Relaxed surfaces of CdIn2F4 (I4/mmm)

Miller indices refer to the conventional cell with roughly a = 4.4 Å, c = 13.5 Å. A slab's termination, or an adsorbate's site, needn't be the most stable one. Unless it was free, the lattice is the bulk crystal's, which may come from another functional.

A (213) slab (18 Cd, 72 F and 36 In atoms), relaxed in r2SCAN+rVV10 with the first 48 atoms held:
126
Lattice="7.3154 0 0 2.6391 19.4719 0 0 0 30.5663" pbc="T T F"
F 5.388 0.261 12.605
F 1.326 6.761 12.576
F 4.017 8.379 12.59
F 6.707 9.997 12.605
F 2.645 16.497 12.576
F 5.336 18.115 12.59
In 5.171 3.265 13.405
In 6.491 13.001 13.405
F 2.697 1.617 13.488
Cd 3.357 6.485 13.488
F 4.017 11.353 13.488
Cd 4.676 16.221 13.488
In 1.542 9.706 13.571
In 2.862 19.442 13.571
F 7.322 2.974 14.371
F 2.697 4.592 14.386
F 5.388 6.21 14.4
F 8.641 12.71 14.371
F 4.017 14.328 14.386
F 6.707 15.946 14.4
In 5.171 9.214 15.201
In 6.491 18.95 15.201
Cd 2.037 2.698 15.283
F 2.697 7.566 15.283
Cd 3.357 12.434 15.283
F 4.017 17.302 15.283
In 7.538 5.919 15.366
In 8.858 15.655 15.366
F 1.377 0.805 16.181
F 4.068 2.423 16.195
F 7.322 8.922 16.166
F 2.697 10.541 16.181
F 5.388 12.159 16.195
F 8.641 18.658 16.166
In 3.852 5.427 16.996
In 5.171 15.163 16.996
F 1.377 3.779 17.078
Cd 2.037 8.647 17.078
F 2.697 13.515 17.078
Cd 3.357 18.383 17.078
In 6.219 2.132 17.161
In 7.538 11.868 17.161
F 6.002 5.135 17.961
F 1.377 6.754 17.976
F 4.068 8.372 17.991
F 7.322 14.871 17.961
F 2.697 16.49 17.976
F 5.388 18.108 17.991
F 7.095 18.974 7.092
In 5.485 11.073 7.712
In 0.699 4.432 7.793
F 6.57 9.122 7.931
F 1.824 0.959 7.992
In 3.942 1.301 8.078
F 9.387 16.184 8.153
In 2.21 14.052 8.419
F 6.024 5.328 8.646
Cd 8.108 17.867 8.699
F 3.139 4.491 8.918
In 1.761 10.616 9.048
F 6.505 16.162 8.956
In 0.168 0.434 9.228
F 7.222 2.662 9.232
F 7.012 12.038 9.155
Cd 5.522 7.848 9.287
F 4.195 14.655 9.305
Cd 5.116 3.526 9.514
F 4.643 9.977 9.548
In 3.211 6.47 9.663
F 6.414 19.201 9.663
F 1.145 5.985 9.801
In 4.551 16.93 9.841
Cd 6.21 13.967 9.912
F 8.281 14.585 10.419
F 1.28 0.908 10.996
F 3.948 2.555 11.114
F 5.035 12.465 11.116
F 2.474 10.943 11.208
In 6.933 6.62 11.295
F 6.307 4.564 11.421
F 3.59 5.453 11.502
In 8.055 16.712 11.478
F 5.705 15.426 11.594
Cd 3.428 0.465 11.705
Cd 4.737 10.259 11.704
In 1.703 3.473 11.785
In 2.898 13.193 11.971
In 2.496 1.94 18.596
In 3.691 11.66 18.782
Cd 7.972 4.873 18.863
Cd 9.282 14.667 18.861
F 9.644 19.179 18.972
F 1.804 9.68 19.065
F 6.403 10.568 19.145
In 7.294 17.892 19.088
In 5.776 8.513 19.271
F 2.92 4.19 19.358
F 7.675 2.667 19.45
F 8.762 12.577 19.453
F 4.114 14.225 19.57
F 4.428 0.547 20.148
Cd 6.499 1.166 20.655
In 3.483 17.675 20.725
F 4.249 9.148 20.765
In 2.183 8.663 20.903
F 8.935 15.404 20.903
F 0.751 5.155 21.019
Cd 7.593 11.607 21.052
F 1.199 0.477 21.262
Cd 7.187 7.285 21.28
F 5.487 12.47 21.334
In 5.226 14.699 21.339
F 5.697 3.094 21.411
In 3.633 4.516 21.519
F 2.255 10.642 21.648
F 8.844 18.442 21.61
F 6.686 9.805 21.92
Cd 7.24 16.737 21.867
In 3.184 1.081 22.147
F 5.961 18.421 22.413
In 8.768 13.832 22.488
F 6.14 6.01 22.635
F 3.57 14.174 22.575
In 4.695 10.701 22.773
In 7.224 4.059 22.854
F 8.254 15.631 23.474

A (110) slab (8 Cd, 32 F and 16 In atoms), relaxed in r2SCAN+rVV10 with the first 24 atoms held:
56
Lattice="7.3154 0 0 -2.0373 11.2512 0 0 0 26.8077" pbc="T T F"
Cd 0 0 11.85
F 5.284 0.953 11.85
In 3.134 1.962 11.85
In -0.495 3.664 11.85
F 4.67 4.673 11.85
Cd 2.639 5.626 11.85
F 0.608 6.578 11.85
In 5.773 7.587 11.85
In 2.144 9.29 11.85
F -0.006 10.298 11.85
F 0.66 1.406 13.404
F 1.979 4.219 13.404
F 3.299 7.032 13.404
F 4.618 9.845 13.404
In 5.501 0.851 14.957
F 3.351 1.86 14.957
Cd 1.32 2.813 14.957
F 6.604 3.766 14.957
In 4.454 4.774 14.957
In 0.824 6.477 14.957
F -1.326 7.486 14.957
Cd 3.959 8.438 14.957
F 1.928 9.391 14.957
In -0.223 10.4 14.957
F 0.742 1.573 7.606
F 3.381 7.199 7.606
In 4.992 4.985 8.406
In 0.316 10.61 8.406
In 6.032 0.988 8.538
In 1.355 6.614 8.538
Cd 1.482 2.928 9.066
Cd 4.121 8.554 9.066
F -0.34 4.188 9.383
F 2.299 9.814 9.383
F 2.921 1.277 9.48
F 5.56 6.903 9.48
F 2.513 4.702 9.705
F 5.152 10.328 9.705
F 0.137 1.645 10.322
F 2.776 7.271 10.322
F 1.457 4.458 16.486
F 4.096 10.084 16.486
F 1.194 1.89 17.103
F 3.833 7.515 17.103
F 4.241 4.09 17.327
F -0.436 9.716 17.327
F 5.656 1.375 17.425
F 0.979 7.001 17.425
Cd 0.162 0.115 17.742
Cd 2.801 5.741 17.742
In 0.036 3.801 18.269
In 2.675 9.427 18.269
In 3.673 2.172 18.401
In -1.004 7.798 18.401
F 2.062 4.386 19.202
F 4.701 10.012 19.202

A (116) slab (6 Cd, 24 F and 12 In atoms), relaxed in r2SCAN+rVV10 with the first 16 atoms held:
42
Lattice="6.2139 0 0 0 11.4342 0 0 0 27.0357" pbc="T T F"
F 1.553 3.873 11.718
F 4.66 3.873 11.718
In 0 6.301 12.452
Cd 0 2.607 12.618
F 3.107 6.439 12.647
F 3.107 10.209 12.589
In 0 10.347 12.784
F 1.553 1.34 13.518
F 4.66 1.34 13.518
In 3.107 3.768 14.252
Cd 3.107 0.074 14.418
F 0 3.906 14.447
F 0 7.676 14.388
In 3.107 7.815 14.583
F 1.553 10.242 15.317
F 4.66 10.242 15.317
In 0 3.283 8.797
F 0 5.637 8.792
F 3.107 3.802 9.352
Cd 0 7.627 9.421
In 3.107 9.367 10.425
F 0 9.494 10.406
F 1.837 7.249 10.461
F 4.377 7.249 10.461
F 0 1.805 10.566
In 3.107 2.016 10.807
Cd 3.107 5.389 10.777
F 3.107 1.833 15.877
In 0 0.666 16.34
Cd 0 8.787 16.271
In 0 5.106 16.367
F 3.107 4.542 16.613
F 1.702 7.689 17.163
F 4.512 7.689 17.163
F 0 10.392 17.729
In 3.107 2.678 18.003
Cd 3.107 6.182 18.138
In 3.107 9.501 18.297
F 1.442 4.878 18.827
F 4.771 4.878 18.827
F 3.107 7.741 19.628
In 0 5.819 20.249

A (114) slab (5 Cd, 20 F and 10 In atoms), relaxed in r2SCAN+rVV10 with the first 13 atoms held:
35
Lattice="6.2139 0 0 3.1069 9.0816 0 0 0 26.5133" pbc="T T F"
F 6.214 3.772 11.722
In 3.107 3.946 11.885
F 4.66 6.471 12.124
F 7.767 6.471 12.124
In 6.214 8.996 12.362
F 6.214 0.088 12.526
Cd 6.214 5.408 13.257
F 3.107 1.646 13.987
In 6.214 1.82 14.151
F 1.553 4.345 14.39
F 4.66 4.345 14.39
In 3.107 6.87 14.628
F 6.214 7.044 14.792
F 6.214 7.564 8.109
Cd 3.107 0.406 8.852
F 3.107 2.364 9.448
In 6.214 5.764 9.594
In 6.214 2.064 9.968
F 3.107 5.542 10.061
F 4.464 9.071 10.096
F 7.964 9.071 10.096
Cd 3.107 7.526 10.971
Cd 3.107 3.328 15.562
In 6.214 8.716 16.317
F 3.107 5.409 16.56
F 3.107 8.265 16.689
F 1.425 2.586 16.817
F 4.789 2.586 16.817
In 6.214 4.382 17.575
Cd 6.214 1.109 17.854
In 3.107 6.72 18.454
F 1.689 0.008 18.75
F 4.525 0.008 18.75
F 6.214 2.857 19.154
In 3.107 1.38 19.821

A (100) slab (5 Cd, 20 F and 10 In atoms), relaxed in r2SCAN+rVV10 with the first 7 atoms held:
35
Lattice="4.3939 0 0 0 13.2458 0 0 0 23.1677" pbc="T T F"
F 0 0 11.584
In 2.197 2.004 11.584
F 2.197 4.379 11.584
F 0 6.623 11.584
Cd 2.197 6.623 11.584
F 2.197 8.866 11.584
In 2.197 11.241 11.584
F 0 6.623 6.919
F 0 0 7.187
Cd 2.197 6.623 7.232
In 2.197 1.967 7.291
In 2.197 11.279 7.291
F 2.197 4.425 7.597
F 2.197 8.821 7.597
F 0 2.231 9.217
F 0 11.015 9.217
F 2.197 0 9.258
In 0 4.67 9.315
In 0 8.576 9.315
Cd 0 0 9.354
F 2.197 6.623 9.407
Cd 0 0 13.814
F 2.197 6.623 13.761
F 2.197 0 13.909
In 0 4.67 13.852
In 0 8.576 13.852
F 0 2.231 13.95
F 0 11.015 13.95
F 2.197 4.425 15.571
F 2.197 8.821 15.571
In 2.197 1.967 15.876
Cd 2.197 6.623 15.936
In 2.197 11.279 15.876
F 0 0 15.981
F 0 6.623 16.248

A (113) slab (9 Cd, 36 F and 18 In atoms), relaxed in r2SCAN+rVV10 with the first 21 atoms held:
63
Lattice="6.2139 0 0 3.1069 16.1965 0 0 0 24.7775" pbc="T T F"
In 3.107 12.472 11.001
Cd 3.107 1.84 11.118
F 3.107 7.21 11.098
F 4.66 9.939 11.118
F 7.767 9.939 11.118
F 6.214 12.667 11.139
In 6.214 7.405 11.235
In 6.214 3.48 12.272
F 1.553 0.946 12.389
F 4.66 0.946 12.389
F 3.107 3.675 12.409
Cd 3.107 9.045 12.389
F 3.107 14.414 12.368
In 6.214 14.61 12.506
In 6.214 10.684 13.542
F 6.214 5.422 13.639
Cd 6.214 0.052 13.659
F 4.66 8.151 13.659
F 7.767 8.151 13.659
F 3.107 10.879 13.68
In 3.107 5.617 13.776
F 3.107 13.019 6.088
In 3.107 2.397 6.979
F 6.214 1.731 7.446
In 6.214 6.803 7.425
F 1.722 4.027 7.891
F 4.492 4.027 7.891
Cd 3.107 13.743 7.934
F 3.107 6.641 8.311
In 6.214 14.132 8.553
In 6.214 0.168 8.801
F 4.782 12.328 8.811
F 7.646 12.328 8.811
F 6.214 8.695 9.021
In 3.107 8.757 9.038
Cd 6.214 3.407 9.15
F 6.214 5.709 9.392
F 1.45 1.558 9.606
F 4.764 1.558 9.606
In 3.107 4.896 9.58
Cd 6.214 10.835 9.783
F 6.214 15.413 10.552
F 6.214 2.676 14.226
Cd 6.214 7.254 14.995
F 1.657 0.335 15.172
F 4.557 0.335 15.172
In 3.107 13.193 15.197
F 6.214 12.38 15.386
Cd 6.214 14.682 15.628
In 3.107 9.332 15.74
F 6.214 9.395 15.756
In 3.107 1.725 15.977
F 1.432 5.761 15.966
F 4.782 5.761 15.966
In 6.214 3.958 16.225
F 3.107 11.449 16.467
Cd 3.107 4.347 16.844
F 4.492 14.062 16.886
F 7.936 14.062 16.886
F 3.107 0.162 17.331
In 6.214 11.286 17.352
In 3.107 15.692 17.798
F 3.107 5.07 18.689

A (113) slab (13 Cd, 52 F and 26 In atoms), relaxed in r2SCAN+rVV10 with the first 35 atoms held:
91
Lattice="6.2139 0 0 3.1069 16.1965 0 0 0 29.8593" pbc="T T F"
In 6.214 3.48 12.272
F 1.553 0.946 12.389
F 4.66 0.946 12.389
F 3.107 3.675 12.409
Cd 3.107 9.045 12.389
F 3.107 14.414 12.368
In 6.214 14.61 12.506
In 6.214 10.684 13.542
F 6.214 5.422 13.639
Cd 6.214 0.052 13.659
F 4.66 8.151 13.659
F 7.767 8.151 13.659
F 3.107 10.879 13.68
In 3.107 5.617 13.776
In 3.107 1.692 14.813
Cd 6.214 7.257 14.93
F 6.214 12.626 14.909
F 4.66 15.355 14.93
F 7.767 15.355 14.93
F 6.214 1.887 14.95
In 3.107 12.822 15.047
In 3.107 8.896 16.083
F 3.107 3.634 16.179
F 1.553 6.363 16.2
F 4.66 6.363 16.2
F 6.214 9.091 16.221
Cd 6.214 14.461 16.2
In 6.214 3.829 16.317
F 3.107 10.838 17.45
In 3.107 16.1 17.354
F 3.107 0.099 17.491
Cd 3.107 5.469 17.471
F 4.66 13.567 17.471
F 7.767 13.567 17.471
In 6.214 11.034 17.588
In 6.214 6.245 6.952
In 3.107 2.334 7.237
F 3.107 14.667 7.163
F 6.214 1.621 7.386
F 1.636 4.384 7.502
F 4.578 4.384 7.502
F 3.107 6.944 7.872
F 4.84 11.771 8.246
F 7.588 11.771 8.246
Cd 3.107 12.988 8.44
In 3.107 9.051 8.549
Cd 6.214 3.429 8.695
In 6.214 14.345 8.69
In 6.214 0.019 8.818
F 6.214 5.682 9.247
F 6.214 8.729 9.243
In 3.107 5.27 9.267
F 1.692 2.258 9.472
F 4.522 2.258 9.472
Cd 6.214 10.874 9.705
F 6.214 12.993 10.519
F 6.214 15.771 10.472
F 3.107 7.895 10.565
In 6.214 7.269 10.938
Cd 3.107 1.798 11.1
In 3.107 12.447 11.198
F 4.567 10.606 11.326
F 7.861 10.606 11.326
F 1.647 3.907 18.533
F 4.567 3.907 18.533
In 3.107 2.066 18.661
Cd 3.107 12.716 18.759
In 6.214 7.244 18.921
F 6.214 1.52 19.341
F 3.107 6.619 19.295
F 3.107 14.938 19.388
Cd 6.214 3.639 20.154
F 4.522 12.255 20.387
F 7.906 12.255 20.387
F 6.214 5.784 20.616
F 6.214 8.831 20.612
In 3.107 9.243 20.592
In 6.214 14.494 21.042
In 6.214 0.168 21.169
Cd 6.214 11.084 21.164
In 3.107 5.463 21.311
Cd 3.107 1.525 21.42
F 1.374 2.742 21.614
F 4.84 2.742 21.614
F 3.107 7.57 21.987
F 4.578 10.129 22.357
F 7.85 10.129 22.357
F 6.214 12.893 22.473
In 3.107 12.179 22.623
F 6.214 16.043 22.696
In 6.214 8.269 22.907

A (114) slab (8 Cd, 32 F and 16 In atoms), relaxed in r2SCAN+rVV10 with the first 20 atoms held:
56
Lattice="6.2139 0 0 3.1069 9.0816 0 0 0 33.3106" pbc="T T F"
F 3.107 1.646 13.987
In 6.214 1.82 14.151
F 1.553 4.345 14.39
F 4.66 4.345 14.39
In 3.107 6.87 14.628
F 6.214 7.044 14.792
Cd 3.107 3.282 15.522
F 3.107 8.602 16.253
In 6.214 8.776 16.417
F 1.553 2.219 16.655
F 4.66 2.219 16.655
In 6.214 4.744 16.894
F 3.107 4.918 17.058
Cd 6.214 1.156 17.788
F 6.214 6.476 18.519
In 3.107 6.65 18.683
F 1.553 0.093 18.921
F 4.66 0.093 18.921
In 3.107 2.618 19.16
F 6.214 2.792 19.323
F 3.107 2.914 9.044
F 6.214 7.944 8.962
Cd 3.107 0.893 9.438
F 3.107 6.213 9.622
In 6.214 5.878 9.678
In 6.214 2.41 9.976
F 1.348 0.546 10.722
F 4.866 0.546 10.722
In 3.107 4.379 10.998
Cd 3.107 7.812 11.058
F 4.811 6.337 11.718
F 7.617 6.337 11.718
F 6.214 3.348 11.996
In 6.214 8.873 12.779
F 3.107 8.634 13.082
Cd 6.214 5.337 13.22
Cd 6.214 8.094 20.085
In 6.214 4.628 20.984
F 4.733 6.702 21.029
F 7.695 6.702 21.029
F 3.107 0.962 21.217
In 6.214 0.583 21.541
F 3.107 4.031 21.519
Cd 3.107 6.092 22.464
In 3.107 2.326 23.055
F 3.107 8.155 23.258
F 6.214 2.009 23.536
F 4.775 5.388 23.769
F 7.652 5.388 23.769
In 6.214 7.18 24.527
Cd 6.214 3.926 24.726
In 6.214 0.682 25.493
F 1.501 2.677 25.815
F 4.712 2.677 25.815
F 6.214 5.648 26.08
In 3.107 4.09 26.615

A (001) slab (3 Cd, 12 F and 6 In atoms), relaxed in r2SCAN+rVV10 with the first 7 atoms held:
21
Lattice="4.3939 0 0 0 4.3939 0 0 0 32.1128" pbc="T T F"
F 2.197 2.197 13.813
In 0 0 14.052
F 2.197 0 16.056
F 0 2.197 16.056
Cd 2.197 2.197 16.056
In 0 0 18.061
F 2.197 2.197 18.3
F 0 0 7.283
In 2.197 2.197 7.456
Cd 0 0 9.433
F 2.197 0 9.414
F 0 2.197 9.414
In 2.197 2.197 11.44
F 0 0 11.685
F 0 0 20.428
In 2.197 2.197 20.673
Cd 0 0 22.68
F 2.197 0 22.699
F 0 2.197 22.699
In 2.197 2.197 24.657
F 0 0 24.83

A (100) slab (8 Cd, 32 F and 16 In atoms), relaxed in r2SCAN+rVV10 with the first 14 atoms held:
56
Lattice="4.3939 0 0 0 13.2458 0 0 0 29.7585" pbc="T T F"
Cd 0 0 13.781
F 2.197 0 13.781
F 0 2.244 13.781
In 0 4.619 13.781
F 2.197 6.623 13.781
In 0 8.627 13.781
F 0 11.002 13.781
F 0 0 15.978
In 2.197 2.004 15.978
F 2.197 4.379 15.978
F 0 6.623 15.978
Cd 2.197 6.623 15.978
F 2.197 8.866 15.978
In 2.197 11.241 15.978
F 0 0 7.08
In 2.197 1.781 7.07
F 0 6.623 7.093
In 2.197 11.465 7.07
Cd 2.197 6.623 7.382
F 2.197 4.44 7.776
F 2.197 8.806 7.776
F 0 2.19 8.741
F 0 11.055 8.741
F 2.197 0 8.886
In 0 4.451 9.206
In 0 8.795 9.206
Cd 0 0 9.312
F 2.197 6.623 9.538
F 0 0 11.499
Cd 2.197 6.623 11.645
In 2.197 2.1 11.842
F 0 6.623 11.833
In 2.197 11.146 11.842
F 2.197 4.33 12.163
F 2.197 8.916 12.163
F 0 2.293 17.595
F 0 10.952 17.595
F 2.197 0 17.925
In 0 4.523 17.917
In 0 8.723 17.917
Cd 0 0 18.113
F 2.197 6.623 18.259
F 0 0 20.22
Cd 2.197 6.623 20.447
In 2.197 2.172 20.553
In 2.197 11.074 20.553
F 0 6.623 20.872
F 2.197 4.432 21.017
F 2.197 8.813 21.017
F 0 2.183 21.983
F 0 11.062 21.983
Cd 0 0 22.376
F 2.197 0 22.666
In 0 4.842 22.688
F 2.197 6.623 22.679
In 0 8.404 22.688
